Relaxed surfaces of TlZn10Hg (I41/amd)

Miller indices refer to the conventional cell with roughly a = 10.9 Å, c = 6.8 Å. A slab's termination, or an adsorbate's site, needn't be the most stable one. Unless it was free, the lattice is the bulk crystal's, which may come from another functional.

A (110) slab (4 Hg, 4 Tl and 40 Zn atoms), relaxed in r2SCAN with the first 20 atoms held:
48
Lattice="6.8031 0 0 3.4016 7.6947 0 0 0 29.0999" pbc="T T F"
Zn 8.054 4.511 11.737
Zn 7.253 7.031 11.737
Zn 5.552 5.081 12.308
Zn 2.951 6.461 12.308
Zn 1.701 0 12.971
Zn 3.402 3.847 12.971
Zn 3.852 1.234 13.634
Zn 1.251 2.613 13.634
Zn 6.353 0.663 14.205
Zn 5.552 3.184 14.205
Hg 4.252 5.771 14.895
Tl 7.654 5.771 14.895
Zn 2.151 0.663 15.584
Zn 2.951 3.184 15.584
Zn 4.652 1.234 16.155
Zn 7.253 2.613 16.155
Zn 0 0 16.818
Zn 5.102 3.847 16.818
Zn 2.951 5.081 17.482
Zn 5.552 6.461 17.482
Hg 7.654 5.771 6.551
Tl 4.252 5.771 7.356
Zn 5.723 0.691 8.341
Zn 6.182 3.156 8.341
Zn 1.357 1.389 8.367
Zn 3.745 2.459 8.367
Zn 8.519 3.918 8.958
Zn 6.788 7.624 8.958
Zn 6.41 5.189 9.808
Zn 8.897 6.353 9.808
Zn 3.878 4.468 10.316
Zn 4.626 7.074 10.316
Hg 2.551 1.924 11.029
Tl 5.953 1.924 11.269
Zn 7.234 4.52 18.006
Zn 8.073 7.022 18.006
Tl 2.551 1.924 18.417
Hg 5.953 1.924 18.707
Zn 4.508 4.501 19.775
Zn 3.996 7.041 19.775
Zn 8.857 5.266 19.973
Zn 6.45 6.276 19.973
Zn 6.797 3.903 20.768
Zn 8.51 7.639 20.768
Zn 2.744 0.697 21.218
Zn 2.358 3.151 21.218
Zn 7.134 1.437 21.329
Zn 4.772 2.411 21.329

A (110) slab (8 Hg, 8 Tl and 80 Zn atoms), relaxed in r2SCAN with the first 44 atoms held:
96
Lattice="6.8031 0 0 0 15.3894 0 0 0 29.7894" pbc="T T F"
Zn 1.251 4.511 11.737
Zn 0.45 7.031 11.737
Zn 4.652 12.205 11.737
Zn 3.852 14.726 11.737
Zn 5.552 5.081 12.308
Zn 2.951 6.461 12.308
Zn 2.151 12.776 12.308
Zn 6.353 14.155 12.308
Zn 1.701 0 12.971
Zn 3.402 3.847 12.971
Zn 5.102 7.695 12.971
Zn 0 11.542 12.971
Zn 3.852 1.234 13.634
Zn 1.251 2.613 13.634
Zn 0.45 8.929 13.634
Zn 4.652 10.308 13.634
Zn 6.353 0.663 14.205
Zn 5.552 3.184 14.205
Zn 2.951 8.358 14.205
Zn 2.151 10.879 14.205
Tl 0.85 5.771 14.895
Hg 4.252 5.771 14.895
Hg 0.85 13.466 14.895
Tl 4.252 13.466 14.895
Zn 2.151 0.663 15.584
Zn 2.951 3.184 15.584
Zn 5.552 8.358 15.584
Zn 6.353 10.879 15.584
Zn 4.652 1.234 16.155
Zn 0.45 2.613 16.155
Zn 1.251 8.929 16.155
Zn 3.852 10.308 16.155
Zn 0 0 16.818
Zn 5.102 3.847 16.818
Zn 3.402 7.695 16.818
Zn 1.701 11.542 16.818
Zn 2.951 5.081 17.482
Zn 5.552 6.461 17.482
Zn 6.353 12.776 17.482
Zn 2.151 14.155 17.482
Zn 0.45 4.511 18.053
Zn 1.251 7.031 18.053
Zn 3.852 12.205 18.053
Zn 4.652 14.726 18.053
Hg 4.252 13.466 6.551
Tl 0.85 13.466 7.35
Zn 5.656 0.669 8.326
Zn 2.848 10.873 8.326
Zn 1.277 1.359 8.41
Zn 3.653 2.375 8.386
Zn 4.851 9.167 8.386
Zn 0.423 10.183 8.41
Zn 6.081 3.125 8.549
Zn 2.423 8.417 8.549
Zn 1.658 3.861 8.999
Zn 0.043 7.681 8.999
Zn 5.161 11.649 8.959
Zn 3.343 15.283 8.959
Zn 6.439 5.271 9.777
Zn 2.065 6.271 9.777
Zn 3.012 12.878 9.818
Zn 5.491 14.053 9.818
Zn 3.996 4.494 9.874
Zn 4.508 7.048 9.874
Zn 0.473 12.181 10.337
Zn 1.228 14.751 10.337
Hg 2.537 1.956 11.048
Hg 5.967 9.586 11.048
Tl 5.915 1.888 11.321
Tl 2.589 9.654 11.321
Tl 2.513 1.959 18.468
Tl 5.991 9.583 18.468
Hg 5.939 1.892 18.742
Hg 2.565 9.65 18.742
Zn 4.63 4.486 19.452
Zn 3.874 7.056 19.452
Zn 1.107 12.189 19.915
Zn 0.594 14.742 19.915
Zn 2.09 5.184 19.972
Zn 6.414 6.358 19.972
Zn 5.467 12.965 20.013
Zn 3.037 13.966 20.013
Zn 6.744 3.954 20.831
Zn 1.76 7.588 20.831
Zn 3.444 11.556 20.79
Zn 5.06 15.376 20.79
Zn 2.679 0.722 21.241
Zn 5.825 10.82 21.241
Zn 0.252 1.473 21.403
Zn 4.679 2.489 21.379
Zn 3.825 9.054 21.379
Zn 1.449 10.069 21.403
Zn 2.254 3.179 21.463
Zn 6.25 8.364 21.463
Tl 4.252 5.771 22.439
Hg 0.85 5.771 23.238

A (210) slab (10 Hg, 10 Tl and 100 Zn atoms), relaxed in r2SCAN with the first 36 atoms held:
120
Lattice="6.8031 0 0 0 24.3328 0 0 0 26.3108" pbc="T T F"
Zn 5.552 4.627 11.014
Zn 1.251 10.694 11.047
Zn 4.652 16.794 11.014
Zn 2.151 22.861 11.047
Zn 3.852 2.597 11.089
Zn 6.353 14.764 11.089
Zn 6.353 2.236 11.811
Zn 3.852 14.403 11.811
Zn 3.402 9.733 12.067
Zn 0 21.9 12.067
Zn 2.951 5.064 12.322
Zn 0.45 17.23 12.322
Zn 0.45 4.703 13.044
Zn 2.951 16.869 13.044
Zn 2.151 2.672 13.119
Zn 5.552 8.772 13.086
Zn 1.251 14.839 13.119
Zn 4.652 20.938 13.086
Hg 0.85 0 13.283
Tl 4.252 0 13.283
Zn 5.102 6.083 13.283
Hg 2.551 12.166 13.283
Tl 5.953 12.166 13.283
Zn 5.102 18.25 13.283
Zn 1.251 9.494 13.447
Zn 2.151 21.66 13.447
Zn 4.652 3.394 13.48
Zn 2.951 7.464 13.522
Zn 5.552 15.561 13.48
Zn 0.45 19.63 13.522
Zn 0.45 7.103 14.244
Zn 2.951 19.269 14.244
Zn 0 2.433 14.5
Zn 3.402 14.6 14.5
Zn 3.852 9.93 14.755
Zn 6.353 22.097 14.755
Zn 3.604 0.399 7.697
Zn 6.601 12.565 7.697
Hg 2.178 2.581 7.998
Hg 1.224 14.748 7.998
Zn 0.625 7.651 8.103
Zn 2.777 19.817 8.103
Zn 3.087 6.917 8.247
Zn 2.633 9.435 8.214
Zn 0.315 19.083 8.247
Zn 0.769 21.602 8.214
Tl 5.794 2.535 8.338
Zn 5.04 8.564 8.331
Zn 4.597 11.144 8.34
Tl 4.411 14.701 8.338
Zn 5.165 20.73 8.331
Zn 5.607 23.31 8.34
Zn 1.116 5.177 8.543
Zn 2.285 17.343 8.543
Zn 5.498 5.977 8.565
Zn 0.219 10.14 8.554
Zn 2.134 11.92 8.622
Zn 4.706 18.144 8.565
Zn 3.182 22.307 8.554
Zn 1.268 24.087 8.622
Zn 3.455 4.7 9.493
Zn 6.749 16.866 9.493
Zn 4.029 0.21 10.302
Zn 6.176 12.377 10.302
Zn 1.308 3.828 10.727
Zn 5.537 9.945 10.724
Zn 3.713 11.909 10.673
Zn 2.094 15.994 10.727
Zn 4.667 22.112 10.724
Zn 6.492 24.075 10.673
Zn 1.727 1.238 10.791
Zn 1.675 13.405 10.791
Hg 4.343 7.349 10.852
Hg 5.862 19.516 10.852
Tl 0.982 7.402 11.058
Tl 2.42 19.569 11.058
Zn 2.181 1.541 15.544
Tl 2.468 4.697 15.475
Zn 6.318 9.563 15.518
Zn 1.221 13.707 15.544
Tl 0.934 16.864 15.475
Zn 3.886 21.729 15.518
Zn 4.66 2.139 15.746
Hg 5.908 4.83 15.718
Zn 1.622 10.971 15.678
Zn 5.544 14.305 15.746
Hg 4.296 16.996 15.718
Zn 1.779 23.137 15.678
Zn 6.424 0.148 15.845
Zn 4.601 7.553 15.755
Zn 2.053 8.403 15.809
Zn 3.781 12.314 15.845
Zn 5.604 19.72 15.755
Zn 1.349 20.569 15.809
Zn 6.283 11.936 16.808
Zn 3.922 24.102 16.808
Zn 0.046 7.574 17.201
Zn 3.355 19.741 17.201
Zn 2.49 6.864 17.705
Zn 0.912 19.03 17.705
Zn 1.436 0.324 17.826
Zn 1.965 12.49 17.826
Zn 3.357 2.003 18.045
Zn 4.895 6.147 18.019
Zn 0.044 14.169 18.045
Zn 5.31 18.314 18.019
Zn 5.797 1.141 18.066
Tl 4.25 9.809 18.115
Zn 4.407 13.308 18.066
Tl 5.955 21.975 18.115
Zn 5.341 3.627 18.272
Zn 0.494 5.295 18.335
Zn 4.864 15.793 18.272
Zn 2.908 17.462 18.335
Zn 0.965 2.782 18.395
Zn 2.436 14.948 18.395
Zn 2.954 4.492 18.466
Zn 0.447 16.659 18.466
Hg 0.942 9.941 18.59
Hg 2.46 22.107 18.59

A (310) slab (6 Hg, 6 Tl and 60 Zn atoms), relaxed in r2SCAN with the first 28 atoms held:
72
Lattice="6.8031 0 0 3.4016 17.2059 0 0 0 24.6704" pbc="T T F"
Hg 2.551 2.581 10.641
Tl 5.953 2.581 10.641
Zn 2.951 9.748 10.588
Zn 6.353 12.619 10.694
Zn 8.954 16.399 10.926
Zn 4.652 17.164 11.181
Zn 3.402 5.162 11.501
Zn 3.852 12.364 11.46
Zn 8.504 13.765 11.501
Zn 6.353 15.165 11.543
Zn 5.552 10.365 11.822
Zn 8.054 11.131 12.077
Zn 3.852 14.91 12.309
Zn 3.852 0.575 12.415
Hg 4.252 7.743 12.362
Tl 7.654 7.743 12.362
Zn 1.251 4.355 12.647
Zn 5.552 5.12 12.902
Zn 6.353 0.32 13.181
Zn 1.701 1.721 13.222
Zn 3.402 10.324 13.222
Zn 3.852 3.121 13.264
Zn 8.054 15.527 13.542
Zn 5.552 16.292 13.797
Zn 6.353 2.866 14.029
Zn 2.951 5.737 14.135
Hg 2.551 12.904 14.082
Tl 5.953 12.904 14.082
Hg 6.08 9.965 6.81
Tl 2.677 9.441 7.336
Zn 4.232 4.192 7.634
Zn 6.213 2.436 7.716
Zn 2.281 5.884 7.815
Zn 3.736 1.728 8.035
Zn 1.801 3.369 7.97
Zn 6.64 4.981 7.977
Zn 4.72 6.664 8.033
Zn 6.827 12.167 8.18
Hg 7.88 14.644 8.22
Zn 5.652 0.051 8.522
Zn 1.3 0.858 8.565
Zn 7.197 7.456 8.734
Tl 4.339 14.623 8.845
Zn 4.67 11.244 9.242
Zn 8.959 11.996 9.491
Zn 5.106 8.636 9.679
Zn 6.77 16.977 9.662
Zn 7.292 9.9 9.833
Zn 2.901 7.273 9.857
Zn 1.241 5.247 10.223
Zn 5.587 5.864 10.4
Zn 5.626 9.677 14.267
Zn 8.071 10.274 14.508
Zn 7.313 5.629 15.039
Zn 2.813 8.094 15.023
Zn 5.088 6.871 15.082
Zn 3.363 15.733 15.064
Zn 2.243 3.543 15.277
Zn 4.733 4.312 15.463
Tl 4.407 0.868 15.88
Zn 7.151 8.127 15.951
Zn 8.093 14.67 16.168
Zn 5.651 15.477 16.211
Hg 1.154 0.891 16.397
Zn 6.86 3.352 16.442
Zn 4.688 8.937 16.591
Zn 3.72 13.816 16.711
Zn 6.625 10.561 16.761
Zn 8.589 12.175 16.771
Zn 2.261 9.678 16.897
Zn 6.2 13.099 17.013
Zn 4.215 11.365 17.108

A (100) slab (4 Hg, 4 Tl and 40 Zn atoms), relaxed in r2SCAN with the first 20 atoms held:
48
Lattice="6.8031 0 0 0 10.882 0 0 0 25.282" pbc="T T F"
Zn 3.402 0 11.299
Hg 2.551 2.72 11.299
Tl 5.953 2.72 11.299
Zn 3.402 5.441 11.299
Tl 0.85 8.161 11.299
Hg 4.252 8.161 11.299
Zn 1.251 0.404 12.641
Zn 1.251 5.037 12.641
Zn 5.552 5.845 12.641
Zn 5.552 10.478 12.641
Zn 3.852 1.379 13.616
Zn 3.852 4.062 13.616
Zn 2.951 6.82 13.616
Zn 2.951 9.503 13.616
Zn 1.701 2.72 14.02
Zn 5.102 8.161 14.02
Zn 6.353 1.379 14.423
Zn 6.353 4.062 14.423
Zn 0.45 6.82 14.423
Zn 0.45 9.503 14.423
Zn 2.199 0.408 7.622
Zn 4.604 10.474 7.622
Zn 6.564 1.219 7.925
Zn 0.239 9.663 7.925
Zn 4.147 2.022 7.969
Zn 2.656 8.86 7.969
Zn 1.731 2.743 8.501
Zn 5.072 8.139 8.501
Zn 6.151 3.613 8.577
Zn 0.652 7.269 8.577
Zn 3.708 4.222 8.961
Zn 3.095 6.66 8.961
Zn 1.248 5.006 9.708
Zn 5.555 5.876 9.708
Zn 1.22 0.355 10.078
Zn 5.583 10.527 10.078
Zn 2.083 5.03 15.29
Zn 4.72 5.851 15.29
Zn 2.125 0.423 15.358
Zn 4.678 10.459 15.358
Zn 0 0 16.705
Tl 4.069 2.576 16.714
Tl 2.734 8.306 16.714
Zn 0 5.441 16.795
Hg 0.563 2.597 17.403
Hg 6.24 8.285 17.403
Zn 2.231 5.128 17.871
Zn 4.572 5.754 17.871
